Relaxed point defects in Y2AsTe2Rb (P-3m1)

Each is one defect in a periodic cell, named by the atoms that it adds and removes. Nearby atoms may have rearranged, and its site needn't be the most stable one. Unless it was free, the lattice is the bulk crystal's, which may come from another functional.

Y in place of one Te atom (As14Rb14Te27Y29, charge +1), loosely relaxed in r2SCAN+rVV10:
84
Lattice="8.6251 7.4696 0 10.7814 -3.7348 0 -4.3125 0 -23.849" pbc="T T T"
As 4.315 2.486 -22.257
As 8.621 2.484 -22.251
As 12.938 2.493 -22.255
As 6.483 6.229 -22.257
As 2.155 -1.252 -22.246
As 6.464 -1.25 -22.242
As -0.001 2.483 -22.245
Y -2.164 1.241 -20.651
Y 2.159 1.233 -20.666
Y 6.45 1.24 -20.656
Y 10.775 1.245 -20.671
Y 4.347 5.001 -20.692
Y 8.621 4.96 -20.657
Y 4.304 -2.498 -20.643
Te -0.004 -0.028 -18.873
Te 4.3 -0.007 -18.856
Te 8.605 0.002 -18.874
Te 6.455 3.725 -18.874
Te 10.764 3.71 -18.867
Te 15.088 3.726 -18.86
Te 2.227 3.77 -18.947
Rb 0.179 2.588 -16.679
Rb 2.145 -1.294 -16.353
Rb 6.451 6.19 -16.362
Rb 6.461 -1.252 -16.332
Rb 4.261 2.478 -16.337
Rb 8.561 2.496 -16.342
Rb 12.879 2.481 -16.35
Te 1.985 1.147 -13.664
Te 10.596 1.09 -13.678
Te 6.359 1.26 -13.711
Te 4.268 5.03 -13.728
Te 8.597 4.986 -13.662
Te 12.939 4.951 -13.706
Y 9.813 -1.888 -13.602
Y 4.266 -0.039 -11.908
Y 2.175 3.738 -11.928
Y 10.796 3.669 -11.931
Y 6.383 3.77 -11.933
Y 15.139 3.787 -11.936
Y 8.274 0.276 -11.625
Y 0.147 -0.376 -11.499
Te 10.61 -1.298 -10.447
Te 4.251 2.464 -10.177
Te 12.96 2.458 -10.202
Te 6.351 -1.302 -10.055
Te 6.35 6.18 -10.052
Te 2.374 -1.42 -9.973
Te 8.598 2.702 -10.034
Rb 10.769 1.201 -7.581
Rb 2.098 1.259 -7.552
Rb 8.636 -2.466 -7.516
Rb 15.056 1.201 -7.493
Rb 6.423 1.264 -7.504
Rb 13.008 4.856 -7.416
Rb 8.612 5.038 -7.426
Te 0.002 0.023 -4.986
Te 4.297 -0.003 -5.019
Te 8.624 0.009 -5.016
Te 12.923 -0.004 -5.009
Te 6.463 3.737 -4.991
Te 10.779 3.713 -5.002
Te 15.135 3.714 -4.98
Y 6.471 -1.244 -3.238
Y 10.777 -1.236 -3.222
Y 4.308 2.484 -3.231
Y 8.623 2.484 -3.225
Y 12.948 2.482 -3.228
Y 17.267 2.483 -3.21
Y 10.786 6.22 -3.231
As 8.624 -2.488 -1.626
As 2.155 1.243 -1.629
As 6.466 1.238 -1.631
As 10.783 1.242 -1.628
As 15.093 1.236 -1.625
As 8.632 4.975 -1.624
As 12.941 4.976 -1.635
Y 10.781 -3.73 -0.02
Y 4.316 -0.003 -0.021
Y 8.625 -0.006 -0.019
Y 12.936 -0.007 -0.016
Y 6.469 3.73 -0.018
Y 10.788 3.729 -0.025
Y 15.095 3.733 -0.021

Y in place of one Te atom (As14Rb14Te27Y29, charge +2, atomic moments summing to 0.9 μB), relaxed in r2SCAN+rVV10:
84
Lattice="8.6251 7.4696 0 10.7814 -3.7348 0 -4.3125 0 -23.849" pbc="T T T"
As 4.315 2.486 -22.259
As 8.621 2.483 -22.251
As 12.938 2.493 -22.257
As 6.482 6.229 -22.259
As 2.154 -1.251 -22.247
As 6.464 -1.248 -22.244
As 0 2.484 -22.246
Y -2.162 1.243 -20.653
Y 2.163 1.235 -20.667
Y 6.451 1.245 -20.656
Y 10.78 1.247 -20.671
Y 4.35 5.003 -20.691
Y 8.623 4.96 -20.658
Y 4.308 -2.495 -20.645
Te -0.003 -0.029 -18.878
Te 4.301 -0.008 -18.856
Te 8.603 0.004 -18.876
Te 6.454 3.73 -18.873
Te 10.766 3.71 -18.869
Te 15.087 3.726 -18.868
Te 2.226 3.769 -18.944
Rb 0.164 2.581 -16.704
Rb 2.144 -1.298 -16.38
Rb 6.467 -1.271 -16.357
Rb 4.275 2.474 -16.359
Rb 8.558 2.508 -16.374
Rb 12.892 2.484 -16.374
Rb 6.443 6.217 -16.37
Te 1.98 1.147 -13.675
Te 10.599 1.109 -13.69
Te 6.396 1.227 -13.689
Te 4.259 5.009 -13.736
Te 8.595 4.994 -13.664
Te 12.934 4.952 -13.709
Y 9.823 -1.852 -13.589
Y 4.281 -0.041 -11.91
Y 2.17 3.726 -11.924
Y 10.791 3.682 -11.933
Y 15.087 3.741 -11.932
Y 6.37 3.77 -11.941
Y 8.323 0.297 -11.582
Y 0.127 -0.399 -11.502
Te 10.632 -1.314 -10.4
Te 12.94 2.448 -10.198
Te 4.251 2.459 -10.177
Te 6.369 -1.314 -10.088
Te 6.336 6.188 -10.07
Te 2.368 -1.408 -9.978
Te 8.587 2.727 -10.025
Rb 8.629 -2.475 -7.487
Rb 10.767 1.209 -7.544
Rb 15.06 1.199 -7.474
Rb 2.106 1.258 -7.526
Rb 6.422 1.26 -7.486
Rb 13.011 4.865 -7.404
Rb 8.611 5.049 -7.402
Te 0.003 0.025 -4.984
Te 4.297 -0.003 -5.02
Te 8.622 0.008 -5.016
Te 12.923 -0.004 -5.009
Te 6.465 3.736 -4.993
Te 10.78 3.717 -5.004
Te 15.133 3.714 -4.981
Y 6.467 -1.245 -3.238
Y 10.774 -1.236 -3.222
Y 4.305 2.483 -3.232
Y 8.621 2.483 -3.227
Y 12.943 2.481 -3.229
Y 17.265 2.48 -3.211
Y 10.783 6.217 -3.231
As 8.624 -2.488 -1.626
As 2.156 1.243 -1.629
As 6.467 1.24 -1.631
As 10.783 1.243 -1.627
As 15.093 1.237 -1.626
As 8.633 4.975 -1.623
As 12.942 4.976 -1.634
Y 10.781 -3.729 -0.021
Y 4.316 -0.002 -0.022
Y 8.624 -0.006 -0.019
Y 12.937 -0.007 -0.016
Y 6.468 3.731 -0.019
Y 10.789 3.729 -0.025
Y 15.095 3.733 -0.02

Y in place of one As atom (As13Rb14Te28Y29, charge +2, atomic moments summing to 1.3 μB), loosely relaxed in r2SCAN+rVV10:
84
Lattice="8.6251 7.4696 0 10.7814 -3.7348 0 -4.3125 0 -23.849" pbc="T T T"
As 2.1 -1.249 -22.256
As 0.029 2.457 -22.258
As 8.64 2.531 -22.25
As 12.884 2.498 -22.277
As 4.31 2.56 -22.274
As 6.485 6.222 -22.249
Y 6.504 -1.35 -21.237
Y 10.747 1.165 -20.677
Y 2.252 1.27 -20.687
Y 8.622 4.981 -20.669
Y 4.242 5.06 -20.681
Y 6.458 1.79 -20.512
Y 12.436 4.711 -20.487
Y -1.645 0.965 -20.443
Te 4.466 -0.092 -19.079
Te 8.486 -0.093 -19.057
Te 15.087 3.877 -19.021
Te 2.146 3.737 -18.879
Te 0.323 -0.117 -18.683
Te 10.53 3.533 -18.693
Te 6.395 4.041 -18.706
Rb 4.276 2.433 -16.253
Rb 6.468 -1.244 -16.2
Rb 10.754 -1.185 -16.238
Rb 8.477 2.422 -16.154
Rb 13 2.483 -16.241
Rb 2.31 -1.341 -16.148
Rb 6.485 6.384 -16.147
Te 8.631 -2.445 -13.666
Te 2.148 1.236 -13.717
Te 6.432 1.227 -13.671
Te 10.777 1.264 -13.713
Te 4.329 4.975 -13.716
Te 8.632 4.982 -13.706
Te 12.98 4.955 -13.664
Y 0.005 0.002 -11.922
Y 4.298 -0.012 -11.903
Y 8.625 0.022 -11.901
Y 2.157 3.734 -11.945
Y 6.467 3.736 -11.925
Y 10.786 3.73 -11.919
Y 15.115 3.723 -11.901
Te 10.789 -1.241 -10.163
Te 4.304 2.49 -10.164
Te 12.941 2.475 -10.159
Te 2.147 -1.255 -10.147
Te 6.47 -1.249 -10.144
Te 8.623 2.505 -10.148
Te 6.482 6.216 -10.149
Rb 8.635 -2.489 -7.628
Rb 6.472 1.246 -7.635
Rb 10.778 1.24 -7.629
Rb 15.089 1.235 -7.631
Rb 2.148 1.251 -7.632
Rb 8.626 4.988 -7.614
Rb 12.937 4.968 -7.635
Te 0.004 0.014 -5.025
Te 4.317 0.008 -5.016
Te 8.634 -0.013 -5.027
Te 12.926 -0.001 -5.023
Te 6.472 3.733 -4.998
Te 10.77 3.731 -5.017
Te 15.092 3.735 -5.017
Y 6.472 -1.248 -3.284
Y 4.296 2.49 -3.29
Y 8.63 2.456 -3.292
Y 12.929 2.486 -3.287
Y 17.257 2.507 -3.301
Y 10.788 6.229 -3.296
Y 10.781 -1.243 -3.239
As 8.623 4.951 -1.662
As 12.929 4.979 -1.668
As 8.641 -2.476 -1.596
As 6.452 1.246 -1.643
As 10.782 1.208 -1.584
As 2.134 1.258 -1.599
As 15.102 1.251 -1.644
Y 4.297 -0.011 -0.067
Y 8.526 0.05 -0.06
Y 13.04 0.067 -0.087
Y 6.472 3.735 -0.068
Y 10.79 3.739 -0.068
Y 15.082 3.758 -0.075
Y 8.63 7.337 -0.136

Y in place of one As atom (As13Rb14Te28Y29, charge +3, atomic moments summing to 0.8 μB), relaxed in r2SCAN+rVV10:
84
Lattice="8.6251 7.4696 0 10.7814 -3.7348 0 -4.3125 0 -23.849" pbc="T T T"
As 2.153 -1.272 -22.261
As 4.31 2.539 -22.272
As 12.882 2.491 -22.285
As -0.009 2.451 -22.249
As 8.598 2.476 -22.236
As 6.498 6.219 -22.25
Y 6.54 -1.208 -21.225
Y 10.757 1.152 -20.673
Y 2.258 1.266 -20.686
Y 8.636 4.956 -20.67
Y 4.225 5.07 -20.69
Y 12.45 4.68 -20.467
Y -1.639 0.917 -20.412
Y 6.415 1.847 -20.438
Te 4.473 -0.094 -19.059
Te 8.478 -0.096 -19.047
Te 15.085 3.913 -19.048
Te 2.154 3.731 -18.873
Te 0.351 -0.151 -18.688
Te 10.525 3.513 -18.684
Te 6.396 4.095 -18.698
Rb 6.467 -1.247 -16.154
Rb 10.772 -1.196 -16.2
Rb 4.276 2.447 -16.206
Rb 12.993 2.48 -16.209
Rb 2.3 -1.351 -16.101
Rb 8.483 2.434 -16.106
Rb 6.49 6.386 -16.1
Te 8.633 -2.442 -13.659
Te 2.149 1.234 -13.71
Te 6.432 1.229 -13.663
Te 10.779 1.265 -13.709
Te 4.331 4.976 -13.709
Te 8.63 4.982 -13.697
Te 12.982 4.953 -13.656
Y 0.006 0.002 -11.916
Y 4.299 -0.012 -11.897
Y 8.627 0.023 -11.896
Y 2.158 3.734 -11.941
Y 6.468 3.735 -11.916
Y 10.786 3.731 -11.914
Y 15.117 3.722 -11.894
Te 10.791 -1.241 -10.16
Te 4.303 2.49 -10.16
Te 12.941 2.474 -10.156
Te 2.148 -1.256 -10.143
Te 6.472 -1.248 -10.141
Te 8.625 2.504 -10.144
Te 6.484 6.215 -10.144
Rb 8.635 -2.491 -7.653
Rb 2.151 1.249 -7.652
Rb 6.47 1.248 -7.652
Rb 10.775 1.243 -7.653
Rb 12.94 4.969 -7.655
Rb 15.092 1.236 -7.649
Rb 8.622 4.986 -7.635
Te 0.007 0.013 -5.027
Te 4.311 0.005 -5.032
Te 8.628 -0.009 -5.034
Te 12.924 0.001 -5.037
Te 6.471 3.734 -5.021
Te 10.775 3.734 -5.031
Te 15.092 3.732 -5.035
Y 6.463 -1.255 -3.313
Y 10.778 -1.243 -3.261
Y 4.291 2.492 -3.325
Y 8.628 2.47 -3.323
Y 12.927 2.49 -3.312
Y 17.258 2.505 -3.328
Y 10.788 6.225 -3.312
As 6.446 1.251 -1.652
As 15.106 1.25 -1.654
As 12.926 4.973 -1.66
As 8.639 -2.483 -1.59
As 10.779 1.213 -1.599
As 2.133 1.252 -1.597
As 8.616 4.959 -1.65
Y 4.291 -0.015 -0.075
Y 8.507 0.069 -0.129
Y 13.057 0.066 -0.141
Y 6.465 3.729 -0.08
Y 10.792 3.722 -0.078
Y 15.076 3.751 -0.086
Y 8.624 7.34 -0.13

Y in place of one As atom (As13Rb14Te28Y29, charge +1, atomic moments summing to 0.9 μB), loosely relaxed in r2SCAN+rVV10:
84
Lattice="8.6251 7.4696 0 10.7814 -3.7348 0 -4.3125 0 -23.849" pbc="T T T"
As 2.11 -1.258 -22.253
As 0.041 2.461 -22.253
As 4.312 2.546 -22.271
As 12.881 2.489 -22.275
As 6.484 6.217 -22.252
As 8.635 2.514 -22.246
Y 6.477 -1.322 -21.284
Y 10.745 1.165 -20.686
Y 2.246 1.258 -20.694
Y 8.618 4.976 -20.68
Y 4.244 5.059 -20.695
Y -1.665 0.976 -20.467
Y 6.453 1.784 -20.499
Y 12.453 4.707 -20.51
Te 4.461 -0.094 -19.061
Te 8.482 -0.086 -19.055
Te 15.09 3.883 -19.026
Te 2.157 3.734 -18.877
Te 0.309 -0.118 -18.693
Te 10.556 3.537 -18.695
Te 6.403 4.048 -18.701
Rb 10.756 -1.183 -16.269
Rb 4.274 2.43 -16.278
Rb 13.004 2.48 -16.274
Rb 2.31 -1.34 -16.174
Rb 6.469 -1.246 -16.22
Rb 8.481 2.425 -16.182
Rb 6.481 6.389 -16.171
Te 8.632 -2.446 -13.669
Te 2.148 1.236 -13.719
Te 6.435 1.23 -13.675
Te 10.777 1.264 -13.718
Te 4.329 4.973 -13.717
Te 8.631 4.982 -13.711
Te 12.978 4.955 -13.667
Y 0.005 0 -11.925
Y 4.299 -0.01 -11.905
Y 8.625 0.021 -11.905
Y 2.157 3.734 -11.948
Y 6.469 3.735 -11.925
Y 10.783 3.731 -11.923
Y 15.115 3.722 -11.903
Te 10.789 -1.243 -10.162
Te 4.305 2.49 -10.161
Te 12.939 2.475 -10.159
Te 2.147 -1.255 -10.147
Te 6.47 -1.249 -10.143
Te 8.624 2.501 -10.146
Te 6.481 6.215 -10.146
Rb 8.635 -2.489 -7.601
Rb 2.152 1.25 -7.603
Rb 6.469 1.247 -7.598
Rb 10.778 1.241 -7.601
Rb 15.089 1.233 -7.597
Rb 8.62 4.986 -7.585
Rb 12.935 4.971 -7.604
Te 0.004 0.015 -5.023
Te 4.311 0.003 -5.033
Te 8.628 -0.008 -5.029
Te 12.921 -0.004 -5.025
Te 6.467 3.733 -5.016
Te 10.774 3.73 -5.024
Te 15.088 3.731 -5.033
Y 6.476 -1.249 -3.269
Y 4.305 2.492 -3.278
Y 8.637 2.47 -3.273
Y 12.937 2.492 -3.269
Y 17.264 2.512 -3.281
Y 10.796 6.233 -3.276
Y 10.783 -1.238 -3.22
As 6.449 1.243 -1.651
As 15.099 1.247 -1.656
As 8.619 4.957 -1.663
As 12.927 4.978 -1.661
As 8.629 -2.484 -1.607
As 10.781 1.208 -1.586
As 2.132 1.256 -1.592
Y 4.301 -0.008 -0.059
Y 8.523 0.055 -0.068
Y 13.054 0.067 -0.082
Y 6.476 3.741 -0.06
Y 10.789 3.737 -0.053
Y 15.084 3.748 -0.071
Y 8.624 7.343 -0.11

Y in place of one Rb atom (As14Rb13Te28Y29, charge +2), relaxed in r2SCAN+rVV10:
84
Lattice="8.6251 7.4696 0 10.7814 -3.7348 0 -4.3125 0 -23.849" pbc="T T T"
Y -0.002 0.006 -23.804
Y 4.316 0.002 -23.798
Y 8.627 -0.004 -23.8
Y 2.157 3.734 -23.798
Y 6.467 3.73 -23.802
Y 10.789 3.734 -23.803
Y 15.094 3.737 -23.794
As 2.187 -1.236 -22.137
As 6.469 -1.245 -22.124
As -0.013 2.491 -22.124
As 4.321 2.479 -22.126
As 8.621 2.456 -22.143
As 12.947 2.498 -22.121
As 6.446 6.242 -22.138
Y 2.15 1.237 -20.563
Y 10.781 1.253 -20.556
Y 4.32 4.972 -20.555
Y 8.624 4.975 -20.577
Y 4.312 -2.492 -20.542
Y -2.158 1.242 -20.544
Y 6.471 1.243 -20.548
Te 0 -0.006 -18.812
Te 2.154 3.722 -18.827
Te 6.465 3.726 -18.806
Te 10.777 3.729 -18.806
Te 4.426 -0.069 -18.562
Te 8.515 -0.067 -18.564
Te 15.098 3.852 -18.561
Y 6.468 -1.253 -16.413
Rb 2.044 -1.23 -16.289
Rb 12.88 2.388 -16.297
Rb 0.113 2.481 -16.296
Rb 4.256 2.588 -16.294
Rb 8.692 2.578 -16.286
Rb 6.519 6.113 -16.287
Te 8.511 -2.423 -14.027
Te 6.465 1.113 -14.026
Te 13.058 5.045 -14.03
Te 10.804 1.238 -13.769
Te 2.156 1.263 -13.765
Te 4.306 4.973 -13.763
Te 8.631 4.984 -13.764
Y 4.316 -0.006 -12.058
Y 8.624 -0.002 -12.059
Y 15.099 3.74 -12.056
Y -0.006 0.012 -12.043
Y 2.161 3.734 -11.96
Y 6.469 3.716 -12.046
Y 10.8 3.733 -12.046
Te 2.158 -1.247 -10.288
Te 6.471 -1.245 -10.289
Te 8.633 2.481 -10.287
Te 6.466 6.218 -10.289
Te 10.743 -1.268 -10.242
Te 4.354 2.454 -10.247
Te 12.949 2.534 -10.245
Rb 8.606 -2.507 -7.601
Rb 2.16 1.243 -7.61
Rb 6.497 1.233 -7.607
Rb 15.103 1.246 -7.613
Rb 10.783 1.254 -7.609
Rb 8.631 4.978 -7.629
Rb 12.94 5.01 -7.602
Te 0.007 0.008 -4.998
Te 4.321 0.01 -4.987
Te 8.632 -0.004 -4.993
Te 12.944 0.004 -4.998
Te 6.477 3.741 -4.995
Te 10.791 3.744 -4.997
Te 15.09 3.739 -4.99
Y 6.476 -1.244 -3.207
Y 10.787 -1.244 -3.205
Y 4.315 2.494 -3.21
Y 8.632 2.489 -3.212
Y 12.936 2.485 -3.21
Y 17.255 2.494 -3.212
Y 10.78 6.229 -3.21
As 8.629 -2.49 -1.559
As 2.159 1.246 -1.559
As 10.783 1.245 -1.56
As 15.107 1.248 -1.551
As 6.47 1.252 -1.551
As 8.624 4.974 -1.553
As 12.941 4.981 -1.536
